Relaxed structures from a DFT study of SiMe3(OH) adsorbed on bare cubic TaN(100), distorted

They can include metastable forms and reference structures, such as a clean host or a free molecule. Learned potentials proposed many of the starting structures, and made any amorphous part.

A slab (C3H10N48OSiTa48), relaxed in r2SCAN+rVV10 with the first 32 atoms held:
111
Lattice="12.4087 0 0 0 12.4087 0 0 0 26" pbc="T T F"
N 0 0 5
N 3.102 0 5
N 6.204 0 5
N 9.306 0 5
Ta 1.551 1.551 5
Ta 4.653 1.551 5
Ta 7.755 1.551 5
Ta 10.858 1.551 5
N 0 3.102 5
N 3.102 3.102 5
N 6.204 3.102 5
N 9.306 3.102 5
Ta 1.551 4.653 5
Ta 4.653 4.653 5
Ta 7.755 4.653 5
Ta 10.858 4.653 5
N 0 6.204 5
N 3.102 6.204 5
N 6.204 6.204 5
N 9.306 6.204 5
Ta 1.551 7.755 5
Ta 4.653 7.755 5
Ta 7.755 7.755 5
Ta 10.858 7.755 5
N 0 9.306 5
N 3.102 9.306 5
N 6.204 9.306 5
N 9.306 9.306 5
Ta 1.551 10.858 5
Ta 4.653 10.858 5
Ta 7.755 10.858 5
Ta 10.858 10.858 5
N 4.605 1.363 7.097
N 10.842 1.381 7.144
N 1.603 1.742 7.098
N 7.769 1.712 7.144
Ta 9.444 3.106 7.113
N 1.593 4.463 7.094
N 7.753 4.482 7.149
N 4.623 4.845 7.074
N 10.85 4.824 7.144
Ta 9.159 6.194 7.114
N 4.599 7.57 7.104
N 10.84 7.585 7.145
N 1.605 7.939 7.107
N 7.777 7.929 7.134
Ta 9.454 9.317 7.112
N 1.596 10.671 7.102
N 7.761 10.68 7.141
N 4.608 11.046 7.103
N 10.863 11.031 7.146
Ta 9.168 12.395 7.115
Ta 0.152 0.003 7.191
Ta 2.885 0.001 7.164
Ta 3.324 3.111 7.177
Ta 6.051 3.104 7.208
Ta 12.318 3.102 7.227
Ta 0.147 6.207 7.193
Ta 2.891 6.198 7.162
Ta 6.282 6.198 7.24
Ta 3.321 9.312 7.161
Ta 6.056 9.303 7.19
Ta 12.326 9.304 7.231
Ta 6.293 12.402 7.23
Ta 7.635 1.42 9.243
Ta 4.78 1.459 9.219
Ta 1.421 1.629 9.217
Ta 10.983 1.666 9.24
Ta 10.979 4.536 9.242
Ta 1.421 4.584 9.212
Ta 7.633 7.64 9.236
Ta 4.787 7.655 9.231
Ta 1.427 7.839 9.225
Ta 10.983 7.875 9.242
Ta 10.985 10.744 9.243
Ta 1.431 10.779 9.222
Ta 4.777 10.934 9.225
Ta 7.633 10.964 9.24
N 9.319 3.099 9.342
Ta 4.739 4.709 9.28
Ta 7.617 4.78 9.257
N 9.295 6.201 9.347
N 9.318 9.308 9.348
N 3.12 3.091 9.363
N 3.056 6.217 9.352
N 3.137 9.304 9.353
N 3.067 12.405 9.364
N 9.304 12.403 9.351
N 12.377 0.001 9.547
N 6.264 3.085 9.524
N 12.371 6.208 9.545
N 6.234 9.303 9.541
N 0.022 3.103 9.921
N 0.022 9.309 9.925
N 6.194 12.395 9.932
N 6.225 6.235 9.993
O 4.656 4.705 11.488
H 5.352 5.375 11.648
H 3.687 1.623 11.691
H 5.404 1.835 12.14
H 1.67 3.758 12.115
C 4.371 2.008 12.458
Si 4.056 3.81 12.794
C 2.244 4.18 12.947
H 2.062 5.257 12.975
H 4.201 1.398 13.35
H 1.834 3.747 13.864
H 6.09 4.221 14.14
C 5.02 4.404 14.268
H 4.877 5.475 14.433
H 4.703 3.886 15.176

A slab (C3H10N48OSiTa48), relaxed in r2SCAN+rVV10 with the first 32 atoms held:
111
Lattice="12.4087 0 0 0 12.4087 0 0 0 26" pbc="T T F"
N 0 0 5
N 3.102 0 5
N 6.204 0 5
N 9.306 0 5
Ta 1.551 1.551 5
Ta 4.653 1.551 5
Ta 7.755 1.551 5
Ta 10.858 1.551 5
N 0 3.102 5
N 3.102 3.102 5
N 6.204 3.102 5
N 9.306 3.102 5
Ta 1.551 4.653 5
Ta 4.653 4.653 5
Ta 7.755 4.653 5
Ta 10.858 4.653 5
N 0 6.204 5
N 3.102 6.204 5
N 6.204 6.204 5
N 9.306 6.204 5
Ta 1.551 7.755 5
Ta 4.653 7.755 5
Ta 7.755 7.755 5
Ta 10.858 7.755 5
N 0 9.306 5
N 3.102 9.306 5
N 6.204 9.306 5
N 9.306 9.306 5
Ta 1.551 10.858 5
Ta 4.653 10.858 5
Ta 7.755 10.858 5
Ta 10.858 10.858 5
N 4.602 1.366 7.098
N 10.841 1.38 7.143
N 1.603 1.743 7.098
N 7.77 1.712 7.145
Ta 9.444 3.107 7.113
N 1.591 4.462 7.093
N 7.753 4.482 7.148
N 4.625 4.846 7.073
N 10.85 4.825 7.144
Ta 9.16 6.195 7.114
N 4.598 7.57 7.104
N 10.84 7.586 7.145
N 1.605 7.939 7.107
N 7.778 7.93 7.134
Ta 9.453 9.319 7.112
N 1.595 10.671 7.102
N 7.759 10.68 7.143
N 4.607 11.046 7.103
N 10.864 11.031 7.146
Ta 9.168 12.394 7.115
Ta 0.151 0.003 7.191
Ta 2.885 0.001 7.163
Ta 3.324 3.114 7.178
Ta 6.051 3.104 7.205
Ta 12.317 3.101 7.226
Ta 0.147 6.207 7.194
Ta 2.892 6.197 7.163
Ta 6.282 6.199 7.239
Ta 3.32 9.311 7.161
Ta 6.056 9.302 7.19
Ta 12.325 9.304 7.232
Ta 6.292 12.403 7.23
Ta 7.632 1.42 9.244
Ta 4.782 1.454 9.219
Ta 1.423 1.628 9.216
Ta 10.982 1.666 9.239
Ta 10.979 4.536 9.242
Ta 1.423 4.585 9.211
Ta 7.633 7.641 9.235
Ta 4.786 7.656 9.231
Ta 1.427 7.84 9.225
Ta 10.983 7.875 9.243
Ta 10.984 10.745 9.244
Ta 1.432 10.78 9.222
Ta 4.776 10.935 9.225
Ta 7.631 10.966 9.242
N 9.319 3.099 9.342
Ta 4.74 4.708 9.279
Ta 7.618 4.779 9.256
N 9.295 6.201 9.347
N 9.317 9.309 9.348
N 3.121 3.09 9.363
N 3.057 6.217 9.354
N 3.137 9.304 9.353
N 3.067 12.406 9.366
N 9.303 12.403 9.351
N 12.377 0.001 9.548
N 6.262 3.083 9.522
N 12.371 6.209 9.546
N 6.234 9.303 9.541
N 0.02 3.1 9.917
N 0.023 9.31 9.925
N 6.19 12.398 9.939
N 6.226 6.236 9.99
O 4.666 4.705 11.485
H 5.354 5.381 11.648
H 3.566 1.703 11.794
H 1.57 3.873 12.006
H 5.23 1.869 12.401
C 4.182 2.105 12.607
H 1.999 5.475 12.639
Si 3.925 3.936 12.799
C 2.128 4.4 12.789
H 3.895 1.566 13.514
H 1.649 4.137 13.737
H 5.867 4.371 14.273
C 4.799 4.602 14.299
H 4.689 5.687 14.374
H 4.389 4.167 15.213

A slab (C3H10N48OSiTa48), relaxed in r2SCAN+rVV10 with the first 32 atoms held:
111
Lattice="12.4087 0 0 0 12.4087 0 0 0 26" pbc="T T F"
N 0 0 5
N 3.102 0 5
N 6.204 0 5
N 9.306 0 5
Ta 1.551 1.551 5
Ta 4.653 1.551 5
Ta 7.755 1.551 5
Ta 10.858 1.551 5
N 0 3.102 5
N 3.102 3.102 5
N 6.204 3.102 5
N 9.306 3.102 5
Ta 1.551 4.653 5
Ta 4.653 4.653 5
Ta 7.755 4.653 5
Ta 10.858 4.653 5
N 0 6.204 5
N 3.102 6.204 5
N 6.204 6.204 5
N 9.306 6.204 5
Ta 1.551 7.755 5
Ta 4.653 7.755 5
Ta 7.755 7.755 5
Ta 10.858 7.755 5
N 0 9.306 5
N 3.102 9.306 5
N 6.204 9.306 5
N 9.306 9.306 5
Ta 1.551 10.858 5
Ta 4.653 10.858 5
Ta 7.755 10.858 5
Ta 10.858 10.858 5
N 4.604 1.364 7.097
N 10.842 1.381 7.144
N 1.603 1.742 7.097
N 7.769 1.712 7.144
Ta 9.444 3.107 7.113
N 1.592 4.463 7.093
N 7.753 4.481 7.149
N 4.623 4.846 7.073
N 10.85 4.825 7.145
Ta 9.16 6.194 7.114
N 4.598 7.57 7.104
N 10.84 7.585 7.145
N 1.605 7.939 7.107
N 7.778 7.929 7.134
Ta 9.454 9.318 7.112
N 1.596 10.671 7.102
N 7.76 10.68 7.141
N 4.607 11.046 7.103
N 10.863 11.031 7.146
Ta 9.168 12.395 7.115
Ta 0.151 0.003 7.191
Ta 2.885 0.001 7.164
Ta 3.324 3.112 7.177
Ta 6.051 3.104 7.208
Ta 12.318 3.102 7.227
Ta 0.147 6.207 7.193
Ta 2.891 6.198 7.162
Ta 6.282 6.198 7.24
Ta 3.321 9.312 7.161
Ta 6.056 9.302 7.19
Ta 12.325 9.304 7.231
Ta 6.292 12.402 7.23
Ta 7.634 1.42 9.243
Ta 4.78 1.458 9.219
Ta 1.422 1.629 9.216
Ta 10.983 1.666 9.24
Ta 10.979 4.536 9.242
Ta 1.421 4.584 9.211
Ta 7.633 7.64 9.236
Ta 4.786 7.655 9.231
Ta 1.427 7.839 9.224
Ta 10.983 7.875 9.242
Ta 10.985 10.744 9.243
Ta 1.431 10.779 9.222
Ta 4.777 10.934 9.225
Ta 7.633 10.965 9.241
N 9.319 3.099 9.342
Ta 4.739 4.709 9.279
Ta 7.617 4.779 9.257
N 9.295 6.201 9.347
N 9.318 9.309 9.348
N 3.12 3.091 9.362
N 3.056 6.217 9.353
N 3.137 9.304 9.353
N 3.067 12.405 9.365
N 9.303 12.403 9.351
N 12.377 0.001 9.547
N 6.263 3.084 9.524
N 12.371 6.208 9.546
N 6.234 9.303 9.541
N 0.022 3.102 9.919
N 0.022 9.31 9.925
N 6.194 12.396 9.935
N 6.225 6.235 9.992
O 4.657 4.706 11.487
H 5.353 5.376 11.648
H 3.664 1.641 11.709
H 1.647 3.779 12.087
H 5.37 1.843 12.195
C 4.333 2.028 12.489
Si 4.026 3.836 12.796
C 2.215 4.226 12.91
H 2.042 5.305 12.896
H 4.137 1.43 13.384
H 1.788 3.831 13.836
H 6.036 4.248 14.178
C 4.966 4.446 14.278
H 4.832 5.521 14.421
H 4.623 3.949 15.188

A slab (C3H10N48OSiTa48), relaxed in r2SCAN+rVV10 with the first 32 atoms held:
111
Lattice="12.4087 0 0 0 12.4087 0 0 0 26" pbc="T T F"
N 0 0 5
N 3.102 0 5
N 6.204 0 5
N 9.306 0 5
Ta 1.551 1.551 5
Ta 4.653 1.551 5
Ta 7.755 1.551 5
Ta 10.858 1.551 5
N 0 3.102 5
N 3.102 3.102 5
N 6.204 3.102 5
N 9.306 3.102 5
Ta 1.551 4.653 5
Ta 4.653 4.653 5
Ta 7.755 4.653 5
Ta 10.858 4.653 5
N 0 6.204 5
N 3.102 6.204 5
N 6.204 6.204 5
N 9.306 6.204 5
Ta 1.551 7.755 5
Ta 4.653 7.755 5
Ta 7.755 7.755 5
Ta 10.858 7.755 5
N 0 9.306 5
N 3.102 9.306 5
N 6.204 9.306 5
N 9.306 9.306 5
Ta 1.551 10.858 5
Ta 4.653 10.858 5
Ta 7.755 10.858 5
Ta 10.858 10.858 5
N 4.609 1.357 7.096
N 10.845 1.385 7.143
N 1.599 1.74 7.1
N 7.794 1.698 7.135
Ta 9.455 3.114 7.108
N 1.596 4.464 7.093
N 4.607 4.818 7.127
N 10.863 4.833 7.146
Ta 9.165 6.181 7.12
N 4.587 7.581 7.123
N 10.831 7.594 7.143
N 7.775 7.913 7.131
N 1.603 7.951 7.112
Ta 9.45 9.342 7.104
N 1.582 10.677 7.093
N 7.746 10.677 7.145
N 4.62 11.049 7.103
N 10.889 11.033 7.147
Ta 9.184 12.371 7.118
Ta 0.162 0.011 7.207
Ta 3.33 3.095 7.16
Ta 6.05 3.095 7.166
Ta 12.324 3.105 7.234
N 7.746 4.478 7.157
Ta 0.148 6.215 7.194
Ta 2.89 6.206 7.152
Ta 3.311 9.334 7.156
Ta 6.05 9.3 7.195
Ta 12.324 9.307 7.239
Ta 2.894 12.407 7.161
Ta 6.298 12.399 7.239
Ta 6.248 6.171 7.251
Ta 7.639 1.42 9.23
Ta 4.78 1.45 9.212
Ta 1.428 1.618 9.22
Ta 10.98 1.668 9.236
Ta 10.977 4.545 9.242
Ta 1.426 4.599 9.209
Ta 4.794 7.637 9.237
Ta 7.664 7.665 9.222
Ta 1.437 7.84 9.223
Ta 10.994 7.873 9.239
Ta 10.981 10.75 9.243
Ta 1.442 10.802 9.216
Ta 4.773 10.926 9.225
Ta 7.632 10.965 9.243
N 3.128 3.102 9.315
N 9.313 3.11 9.338
Ta 7.611 4.766 9.251
N 3.047 6.22 9.334
N 9.309 6.196 9.345
N 3.145 9.283 9.348
N 9.312 9.301 9.336
N 3.07 0.004 9.382
N 9.31 12.403 9.359
N 6.257 3.074 9.476
Ta 4.746 4.745 9.459
N 6.234 9.309 9.541
N 12.373 0.004 9.561
N 12.372 6.215 9.551
N 0.033 3.106 9.892
N 0.034 9.321 9.902
N 6.19 12.401 9.918
N 6.314 6.296 10.276
O 4.511 4.58 11.405
H 3.912 3.874 11.669
H 8.964 7.493 11.78
H 7.746 8.789 11.881
Si 6.626 6.496 12.017
H 8.274 4.654 12.209
C 8.003 7.78 12.219
H 4.904 8.198 12.469
H 6.635 4.076 12.585
C 7.328 4.907 12.708
H 4.27 6.566 12.788
C 5.141 7.212 12.887
H 8.181 7.86 13.299
H 7.565 5.017 13.771
H 5.351 7.365 13.95

The free adsorbate (C3H10OSi), relaxed in r2SCAN+rVV10:
15
C3H10OSi
Si 0.074 0.122 -0.264
C -1.748 0.467 -0.092
H -2.185 -0.088 0.741
H -2.28 0.175 -1
H -1.939 1.529 0.075
C 1.008 0.727 1.238
H 2.08 0.538 1.146
H 0.665 0.22 2.143
H 0.867 1.799 1.393
C 0.341 -1.703 -0.522
H -0.069 -2.29 0.303
H -0.148 -2.034 -1.44
H 1.403 -1.941 -0.609
O 0.621 0.913 -1.614
H 1.309 1.567 -1.5

A slab (C3H10N48OSiTa48), relaxed in rev-vdW-DF2 with the first 32 atoms held:
111
Lattice="12.4534 0 0 0 12.4534 0 0 0 26.0936" pbc="T T F"
N 0 0 5.018
N 3.113 0 5.018
N 6.226 0 5.018
N 9.339 0 5.018
Ta 1.557 1.557 5.018
Ta 4.67 1.557 5.018
Ta 7.783 1.557 5.018
Ta 10.897 1.557 5.018
N 0 3.113 5.018
N 3.113 3.113 5.018
N 6.226 3.113 5.018
N 9.339 3.113 5.018
Ta 1.557 4.67 5.018
Ta 4.67 4.67 5.018
Ta 7.783 4.67 5.018
Ta 10.897 4.67 5.018
N 0 6.226 5.018
N 3.113 6.226 5.018
N 6.226 6.226 5.018
N 9.339 6.226 5.018
Ta 1.557 7.783 5.018
Ta 4.67 7.783 5.018
Ta 7.783 7.783 5.018
Ta 10.897 7.783 5.018
N 0 9.339 5.018
N 3.113 9.339 5.018
N 6.226 9.339 5.018
N 9.339 9.339 5.018
Ta 1.557 10.897 5.018
Ta 4.67 10.897 5.018
Ta 7.783 10.897 5.018
Ta 10.897 10.897 5.018
N 4.636 1.378 7.138
N 1.589 1.74 7.147
N 1.578 4.483 7.139
N 4.659 4.854 7.108
N 4.635 7.604 7.145
N 1.581 10.712 7.148
N 4.64 11.076 7.146
Ta 0.131 0 7.233
N 10.881 1.389 7.165
N 7.792 1.718 7.168
Ta 3.307 3.126 7.2
Ta 6.085 3.119 7.241
Ta 9.473 3.115 7.16
N 7.781 4.504 7.167
N 10.887 4.835 7.166
Ta 0.129 6.226 7.235
Ta 2.934 6.216 7.182
Ta 9.195 6.222 7.161
N 10.883 7.614 7.165
N 1.591 7.958 7.154
N 7.798 7.954 7.155
Ta 3.305 9.341 7.179
Ta 6.095 9.336 7.232
Ta 9.481 9.341 7.163
N 7.789 10.724 7.165
N 10.895 11.061 7.166
Ta 9.2 12.445 7.159
Ta 2.925 12.452 7.182
Ta 12.35 3.11 7.256
Ta 6.316 6.225 7.265
Ta 12.357 9.334 7.26
Ta 6.323 12.447 7.253
Ta 7.686 1.449 9.278
Ta 4.77 1.49 9.252
Ta 1.458 1.573 9.263
Ta 10.993 1.637 9.273
Ta 10.987 4.588 9.274
Ta 1.454 4.663 9.253
Ta 4.726 4.691 9.312
Ta 7.679 4.772 9.287
Ta 4.772 7.738 9.273
Ta 7.688 7.696 9.273
Ta 1.461 7.805 9.269
Ta 10.989 7.866 9.274
Ta 10.991 10.819 9.275
Ta 1.469 10.882 9.265
Ta 4.764 10.934 9.267
Ta 7.684 10.977 9.278
N 3.13 3.096 9.418
N 9.339 3.11 9.401
N 3.068 6.24 9.422
N 9.342 6.225 9.415
N 3.145 9.339 9.406
N 9.338 9.343 9.412
N 9.345 12.447 9.415
N 3.078 12.451 9.439
N 12.421 0 9.624
N 6.273 3.095 9.56
N 12.416 6.23 9.623
N 6.251 9.338 9.602
N 0.037 3.115 9.784
N 0.036 9.344 9.782
N 6.205 12.44 9.844
N 6.223 6.248 9.868
O 4.702 4.742 11.538
H 5.383 5.44 11.69
H 3.836 1.651 11.859
H 1.736 3.778 12.197
H 5.534 1.903 12.387
C 4.479 2.075 12.652
Si 4.119 3.889 12.905
C 2.29 4.219 13.043
H 2.076 5.299 13.067
H 4.263 1.498 13.566
H 1.881 3.771 13.963
H 6.158 4.424 14.229
C 5.077 4.589 14.349
H 4.905 5.67 14.462
H 4.768 4.105 15.288

A slab (C3H10N48OSiTa48), relaxed in vdW-DF2 with the first 32 atoms held:
111
Lattice="12.7711 0 0 0 12.7711 0 0 0 26.7592" pbc="T T F"
N 0 0 5.146
N 3.193 0 5.146
N 6.385 0 5.146
N 9.578 0 5.146
Ta 1.596 1.596 5.146
Ta 4.789 1.596 5.146
Ta 7.981 1.596 5.146
Ta 11.175 1.596 5.146
N 0 3.193 5.146
N 3.193 3.193 5.146
N 6.385 3.193 5.146
N 9.578 3.193 5.146
Ta 1.596 4.789 5.146
Ta 4.789 4.789 5.146
Ta 7.981 4.789 5.146
Ta 11.175 4.789 5.146
N 0 6.385 5.146
N 3.193 6.385 5.146
N 6.385 6.385 5.146
N 9.578 6.385 5.146
Ta 1.596 7.981 5.146
Ta 4.789 7.981 5.146
Ta 7.981 7.981 5.146
Ta 11.175 7.981 5.146
N 0 9.578 5.146
N 3.193 9.578 5.146
N 6.385 9.578 5.146
N 9.578 9.578 5.146
Ta 1.596 11.175 5.146
Ta 4.789 11.175 5.146
Ta 7.981 11.175 5.146
Ta 11.175 11.175 5.146
N 4.729 1.399 7.32
N 1.665 1.807 7.322
Ta 9.654 3.311 7.329
N 1.647 4.622 7.319
N 4.752 4.975 7.295
Ta 9.495 6.262 7.33
N 4.723 7.78 7.327
N 8.045 8.095 7.343
N 1.659 8.186 7.328
Ta 9.659 9.713 7.33
N 1.647 11.008 7.329
N 4.739 11.344 7.328
Ta 9.509 12.637 7.334
Ta 0.187 0.033 7.404
Ta 2.953 0.016 7.379
N 11.123 1.49 7.354
N 8.034 1.688 7.357
Ta 3.439 3.195 7.395
Ta 6.202 3.172 7.423
N 7.897 4.625 7.393
N 11.254 4.955 7.381
Ta 0.178 6.419 7.406
Ta 2.955 6.4 7.38
N 11.118 7.884 7.355
Ta 6.202 9.546 7.403
Ta 3.433 9.57 7.377
N 7.893 11.009 7.378
N 11.277 11.338 7.382
Ta 12.717 3.208 7.501
Ta 6.429 6.362 7.511
Ta 12.724 9.593 7.511
Ta 6.44 12.746 7.507
Ta 4.954 1.438 9.533
Ta 7.848 1.424 9.545
Ta 1.44 1.733 9.543
Ta 11.319 1.754 9.541
Ta 1.429 4.703 9.531
Ta 7.846 7.825 9.527
Ta 1.448 8.115 9.549
Ta 11.32 8.149 9.545
N 3.19 3.198 9.603
N 9.612 3.185 9.594
Ta 11.306 4.651 9.569
Ta 4.881 4.837 9.593
Ta 7.815 4.928 9.584
N 3.171 6.393 9.586
N 9.535 6.372 9.599
Ta 4.953 7.829 9.553
N 3.201 9.586 9.584
N 9.612 9.584 9.601
Ta 11.318 11.05 9.571
Ta 1.454 11.079 9.55
Ta 4.938 11.26 9.551
Ta 7.845 11.298 9.569
N 3.188 12.767 9.591
N 9.561 12.759 9.605
N 12.742 0.024 9.793
N 6.449 3.147 9.785
N 12.724 6.411 9.789
N 6.42 9.554 9.788
N 0.012 3.207 10.299
N 6.413 6.414 10.347
N 0.018 9.595 10.295
N 6.378 12.746 10.304
O 4.813 4.842 11.885
H 5.497 5.535 12.028
H 3.598 1.932 12.394
H 1.685 4.341 12.581
H 5.224 1.993 13.098
C 4.19 2.327 13.225
Si 4.075 4.199 13.313
H 2.23 5.878 13.272
C 2.293 4.791 13.373
H 3.802 1.876 14.144
H 1.829 4.513 14.325
H 6.133 4.592 14.675
C 5.086 4.902 14.737
H 5.056 5.995 14.749
H 4.693 4.552 15.696

A slab (C3H10N48OSiTa48), relaxed in rev-vdW-DF2 with the first 32 atoms held:
111
Lattice="12.4534 0 0 0 12.4534 0 0 0 26.0936" pbc="T T F"
N 0 0 5.018
N 3.113 0 5.018
N 6.226 0 5.018
N 9.339 0 5.018
Ta 1.557 1.557 5.018
Ta 4.67 1.557 5.018
Ta 7.783 1.557 5.018
Ta 10.897 1.557 5.018
N 0 3.113 5.018
N 3.113 3.113 5.018
N 6.226 3.113 5.018
N 9.339 3.113 5.018
Ta 1.557 4.67 5.018
Ta 4.67 4.67 5.018
Ta 7.783 4.67 5.018
Ta 10.897 4.67 5.018
N 0 6.226 5.018
N 3.113 6.226 5.018
N 6.226 6.226 5.018
N 9.339 6.226 5.018
Ta 1.557 7.783 5.018
Ta 4.67 7.783 5.018
Ta 7.783 7.783 5.018
Ta 10.897 7.783 5.018
N 0 9.339 5.018
N 3.113 9.339 5.018
N 6.226 9.339 5.018
N 9.339 9.339 5.018
Ta 1.557 10.897 5.018
Ta 4.67 10.897 5.018
Ta 7.783 10.897 5.018
Ta 10.897 10.897 5.018
N 4.651 1.379 7.137
N 1.58 4.478 7.142
N 4.664 11.078 7.145
N 10.885 1.388 7.157
N 1.583 1.729 7.157
N 7.808 1.722 7.16
Ta 3.311 3.107 7.179
Ta 6.09 3.12 7.207
Ta 9.492 3.113 7.159
N 7.786 4.507 7.184
N 4.634 4.822 7.155
N 10.892 4.84 7.161
Ta 0.124 6.228 7.249
Ta 2.945 6.218 7.173
Ta 9.191 6.22 7.169
N 4.615 7.632 7.158
N 10.882 7.609 7.159
N 7.798 7.945 7.158
N 1.592 7.967 7.159
Ta 6.098 9.336 7.232
Ta 9.495 9.348 7.154
Ta 3.292 9.372 7.173
N 1.564 10.721 7.152
N 7.796 10.722 7.165
N 10.901 11.063 7.159
Ta 2.951 12.445 7.18
Ta 9.203 12.445 7.165
Ta 0.13 0.004 7.253
Ta 12.349 3.108 7.257
Ta 6.268 6.201 7.263
Ta 12.347 9.337 7.258
Ta 6.335 12.45 7.263
Ta 1.458 1.519 9.275
Ta 4.767 1.492 9.252
Ta 7.696 1.451 9.269
Ta 10.983 1.601 9.261
N 3.134 3.11 9.343
Ta 10.975 4.621 9.265
Ta 1.465 4.719 9.254
Ta 7.65 4.774 9.294
Ta 4.797 7.679 9.286
Ta 7.701 7.709 9.264
Ta 1.467 7.772 9.267
Ta 10.988 7.834 9.263
Ta 1.47 10.939 9.268
Ta 4.756 10.935 9.265
Ta 10.983 10.855 9.267
Ta 7.684 10.978 9.278
N 9.339 3.124 9.387
N 9.347 6.22 9.427
N 3.069 6.252 9.425
N 3.151 9.317 9.367
N 9.341 9.336 9.391
N 9.347 12.445 9.44
N 3.087 0.003 9.472
N 6.272 3.088 9.518
Ta 4.739 4.739 9.494
N 6.244 9.343 9.585
N 0.046 3.118 9.691
N 12.408 6.234 9.677
N 0.042 9.349 9.709
N 12.412 12.452 9.707
N 6.208 12.446 9.832
N 6.334 6.315 10.31
O 4.508 4.569 11.448
H 3.901 3.861 11.726
H 8.952 7.547 11.905
H 7.721 8.852 11.949
Si 6.596 6.547 12.073
C 7.969 7.841 12.309
H 8.233 4.698 12.414
H 4.837 8.27 12.432
H 6.564 4.139 12.742
H 4.195 6.625 12.747
C 7.261 4.978 12.86
C 5.065 7.282 12.871
H 8.107 7.932 13.403
H 7.444 5.142 13.934
H 5.237 7.447 13.947

A slab (C3H10N48OSiTa48), relaxed in vdW-DF2 with the first 32 atoms held:
111
Lattice="12.7711 0 0 0 12.7711 0 0 0 26.7592" pbc="T T F"
N 0 0 5.146
N 3.193 0 5.146
N 6.385 0 5.146
N 9.578 0 5.146
Ta 1.596 1.596 5.146
Ta 4.789 1.596 5.146
Ta 7.981 1.596 5.146
Ta 11.175 1.596 5.146
N 0 3.193 5.146
N 3.193 3.193 5.146
N 6.385 3.193 5.146
N 9.578 3.193 5.146
Ta 1.596 4.789 5.146
Ta 4.789 4.789 5.146
Ta 7.981 4.789 5.146
Ta 11.175 4.789 5.146
N 0 6.385 5.146
N 3.193 6.385 5.146
N 6.385 6.385 5.146
N 9.578 6.385 5.146
Ta 1.596 7.981 5.146
Ta 4.789 7.981 5.146
Ta 7.981 7.981 5.146
Ta 11.175 7.981 5.146
N 0 9.578 5.146
N 3.193 9.578 5.146
N 6.385 9.578 5.146
N 9.578 9.578 5.146
Ta 1.596 11.175 5.146
Ta 4.789 11.175 5.146
Ta 7.981 11.175 5.146
Ta 11.175 11.175 5.146
N 4.731 1.397 7.322
N 1.659 1.809 7.324
Ta 9.653 3.315 7.329
N 1.641 4.626 7.317
N 4.737 4.95 7.339
Ta 9.511 6.243 7.334
N 8.03 8.07 7.339
N 1.661 8.193 7.336
Ta 9.658 9.726 7.326
N 1.644 11.013 7.323
N 4.741 11.348 7.329
Ta 9.516 12.626 7.336
Ta 0.192 0.038 7.412
Ta 2.955 0.02 7.38
N 11.127 1.494 7.355
N 8.041 1.678 7.351
Ta 3.442 3.187 7.377
Ta 6.198 3.168 7.385
N 7.889 4.634 7.411
N 11.27 4.948 7.371
Ta 0.18 6.426 7.403
Ta 2.954 6.405 7.373
N 4.717 7.785 7.36
N 11.116 7.886 7.354
Ta 6.194 9.549 7.407
Ta 3.429 9.582 7.376
N 7.885 11.012 7.379
N 11.288 11.334 7.372
Ta 12.721 3.205 7.511
Ta 6.385 6.328 7.538
Ta 12.728 9.588 7.509
Ta 6.434 12.747 7.516
Ta 4.957 1.439 9.545
Ta 7.855 1.432 9.532
Ta 1.441 1.726 9.549
Ta 11.314 1.746 9.539
Ta 1.422 4.71 9.537
Ta 4.954 7.811 9.549
Ta 7.881 7.868 9.486
Ta 1.453 8.117 9.549
Ta 11.328 8.14 9.54
Ta 1.448 11.085 9.546
N 3.188 0.001 9.595
N 3.192 3.217 9.559
N 9.6 3.183 9.594
Ta 11.29 4.65 9.566
Ta 7.782 4.926 9.58
N 3.152 6.395 9.574
N 9.547 6.368 9.594
N 3.202 9.574 9.581
N 9.596 9.564 9.596
Ta 11.309 11.047 9.562
Ta 4.936 11.256 9.556
Ta 7.844 11.306 9.571
N 9.569 12.757 9.609
N 6.44 3.151 9.748
N 12.738 0.02 9.799
Ta 4.844 4.859 9.802
N 12.722 6.411 9.788
N 6.423 9.566 9.791
N 0.009 3.207 10.28
N 0.016 9.599 10.291
N 6.379 12.75 10.296
N 6.552 6.521 10.686
O 4.604 4.689 11.772
H 4.011 3.985 12.078
H 9.135 7.738 12.399
H 7.918 9.03 12.428
Si 6.782 6.741 12.478
C 8.157 8.029 12.797
H 4.964 8.425 12.833
H 8.348 4.821 12.86
H 4.36 6.781 13.137
H 6.67 4.326 13.163
C 7.387 5.138 13.283
C 5.213 7.447 13.264
H 8.274 8.113 13.885
H 5.373 7.606 14.336
H 7.552 5.303 14.353
